Relaxed surfaces of Cs2SnCl6 (Fm-3m)

Miller indices refer to the conventional cell with roughly a = 10.3 Å. A slab's termination, or an adsorbate's site, needn't be the most stable one. Unless it was free, the lattice is the bulk crystal's, which may come from another functional.

A (111) slab (18 Cl, 6 Cs and 3 Sn atoms), relaxed in r2SCAN+rVV10:
27
Lattice="7.2728 0 0 -3.6364 6.2984 0 0 0 31.2256" pbc="T T F"
Cl 0 2.015 8.252
Cs 3.636 2.099 8.284
Cl -1.891 5.291 8.252
Cl 1.891 5.291 8.252
Sn 0 0 9.633
Cl 1.727 0.997 11.076
Cl 5.546 0.997 11.076
Cl 3.636 4.305 11.076
Cs 0 4.199 11.165
Cs 0 0 14.119
Cl -1.734 3.198 14.198
Cl 1.734 3.198 14.198
Cl 0 6.201 14.198
Sn 0 4.199 15.613
Cl 0 2.197 17.027
Cl -1.734 5.2 17.027
Cl 1.734 5.2 17.027
Cs 3.636 2.099 17.107
Cl 1.91 1.103 20.149
Cl 5.363 1.103 20.149
Cl 3.636 4.093 20.149
Cs 0 4.199 20.06
Sn 3.636 2.099 21.592
Cs 0 0 22.941
Cl 3.636 0.084 22.973
Cl 1.891 3.107 22.973
Cl 5.382 3.107 22.973

A (331) slab (30 Cl, 10 Cs and 5 Sn atoms), relaxed in r2SCAN+rVV10:
45
Lattice="7.2728 0 0 3.6364 15.8507 0 0 0 29.1935" pbc="T T F"
Cl 1.768 1.293 8.212
Cl 5.505 1.293 8.212
Cs 3.636 4.14 9.348
Cl 7.273 4.08 9.341
Sn 7.273 1.676 9.82
Cl 1.891 7.127 10.54
Cl 5.382 7.127 10.54
Cl 3.636 15.149 10.462
Cs 7.273 15.182 10.495
Cl 1.717 2.083 11.572
Cl 5.556 2.083 11.572
Cl 3.636 9.923 11.697
Cs 7.273 9.914 11.751
Sn 3.636 7.524 12.198
Cs 7.273 4.994 12.83
Cl 3.636 5.139 12.78
Cl 5.547 12.945 12.901
Cl 8.998 12.945 12.901
Cl 1.91 7.903 13.916
Cl 5.362 7.903 13.916
Cs 7.273 0.035 13.976
Cl 7.273 15.732 14.031
Sn 7.273 13.348 14.597
Cs 3.636 10.81 15.218
Cl 7.273 10.964 15.162
Cl 1.726 2.942 15.277
Cl 5.547 2.942 15.277
Cl 5.547 13.751 16.292
Cl 8.998 13.751 16.292
Cl 7.273 5.706 16.414
Cs 3.636 5.851 16.363
Sn 7.273 3.321 16.995
Cs 3.636 0.931 17.442
Cl 7.273 0.922 17.496
Cl 5.353 8.762 17.622
Cl 9.192 8.762 17.622
Cl 1.745 3.719 18.654
Cl 5.527 3.718 18.654
Cl 3.636 11.547 18.732
Cs 7.273 11.514 18.699
Sn 3.636 9.169 19.373
Cs 7.273 6.705 19.845
Cl 3.636 6.765 19.852
Cl 5.405 9.552 20.982
Cl 9.141 9.552 20.982

A (110) slab (18 Cl, 6 Cs and 3 Sn atoms), relaxed in r2SCAN+rVV10:
27
Lattice="7.2728 0 0 0 10.2853 0 0 0 27.1203" pbc="T T F"
Cl 1.768 0 8.213
Cl 5.505 0 8.213
Sn 0 0 9.865
Cl 0 2.456 9.95
Cl 0 7.83 9.95
Cs 3.636 2.448 9.992
Cs 3.636 7.837 9.992
Cl 1.716 0 11.666
Cl 5.557 0 11.666
Cl 1.91 5.143 11.818
Cl 5.362 5.143 11.818
Cs 0 2.538 13.56
Cl 3.636 2.693 13.56
Sn 3.636 5.143 13.56
Cl 3.636 7.592 13.56
Cs 0 7.747 13.56
Cl 1.91 5.143 15.302
Cl 5.362 5.143 15.302
Cl 1.716 0 15.455
Cl 5.557 0 15.455
Cs 3.636 2.448 17.129
Cs 3.636 7.837 17.129
Cl 0 2.456 17.17
Cl 0 7.83 17.17
Sn 0 0 17.255
Cl 1.768 0 18.908
Cl 5.505 0 18.908

A (211) slab (30 Cl, 10 Cs and 5 Sn atoms), relaxed in r2SCAN+rVV10 with the first 18 atoms held:
45
Lattice="7.2728 0 0 0 17.8147 0 0 0 27.8784" pbc="T T F"
Cl 0 16.399 12.291
Cs 3.636 7.423 12.389
Sn 3.636 11.876 12.389
Cs 3.636 16.33 12.389
Cl 0 7.354 12.486
Cl 1.903 13.292 13.39
Cl 5.37 13.292 13.39
Cl 1.734 4.523 13.487
Cl 5.539 4.523 13.487
Cl 3.636 10.461 14.391
Cs 0 1.485 14.488
Sn 0 5.938 14.488
Cs 0 10.392 14.488
Cl 3.636 1.416 14.586
Cl 1.734 7.354 15.489
Cl 5.539 7.354 15.489
Cl 1.903 16.399 15.587
Cl 5.37 16.399 15.587
Cl 0 1.572 8.353
Cs 3.636 1.837 8.543
Cl 1.745 16.502 9.281
Cl 5.527 16.502 9.281
Cl 3.636 4.872 9.903
Sn 0 0.042 10.302
Cs 0 4.521 10.376
Cl 3.636 13.33 10.409
Cs 0 13.421 10.37
Cl 1.712 1.442 11.368
Cl 5.56 1.442 11.368
Cl 1.889 10.483 11.401
Cl 5.384 10.483 11.401
Cl 0 4.493 16.471
Cs 3.636 4.472 16.514
Cl 0 13.472 16.479
Sn 3.636 0.014 16.603
Cs 3.636 13.359 16.585
Cl 1.897 1.423 17.58
Cl 5.376 1.423 17.58
Cl 1.672 10.538 17.801
Cl 5.6 10.538 17.801
Sn 0 12.117 18.432
Cs 0 16.41 18.635
Cl 3.636 16.378 18.578
Cl 1.667 13.301 19.684
Cl 5.606 13.301 19.684

A (111) slab (24 Cl, 8 Cs and 4 Sn atoms), relaxed in r2SCAN+rVV10 with the first 10 atoms held:
36
Lattice="7.2728 0 0 -3.6364 6.2984 0 0 0 37.1638" pbc="T T F"
Sn 0 4.199 15.613
Cl 0 2.197 17.028
Cl -1.734 5.2 17.028
Cl 1.734 5.2 17.028
Cs 3.636 2.099 17.097
Cl 1.903 1.098 20.135
Cl 5.37 1.098 20.135
Cl 3.636 4.101 20.135
Cs 0 4.199 20.066
Sn 3.636 2.099 21.551
Cl 0 2.015 8.252
Cs 3.636 2.099 8.284
Cl -1.891 5.291 8.252
Cl 1.891 5.291 8.252
Sn 0 0 9.633
Cl 1.727 0.997 11.076
Cl 5.546 0.997 11.076
Cl 3.636 4.305 11.076
Cs 0 4.199 11.165
Cs 0 0 14.119
Cl -1.734 3.198 14.198
Cl 1.734 3.198 14.198
Cl 0 6.201 14.198
Cs 0 0 23.045
Cl 3.636 0.097 22.965
Cl 1.902 3.101 22.965
Cl 5.37 3.101 22.965
Cs 3.636 2.099 25.998
Cl 0 1.994 26.088
Cl -1.91 5.302 26.088
Cl 1.91 5.302 26.088
Sn 0 0 27.531
Cl 1.745 1.008 28.912
Cl 5.527 1.008 28.912
Cs 0 4.199 28.879
Cl 3.636 4.283 28.912
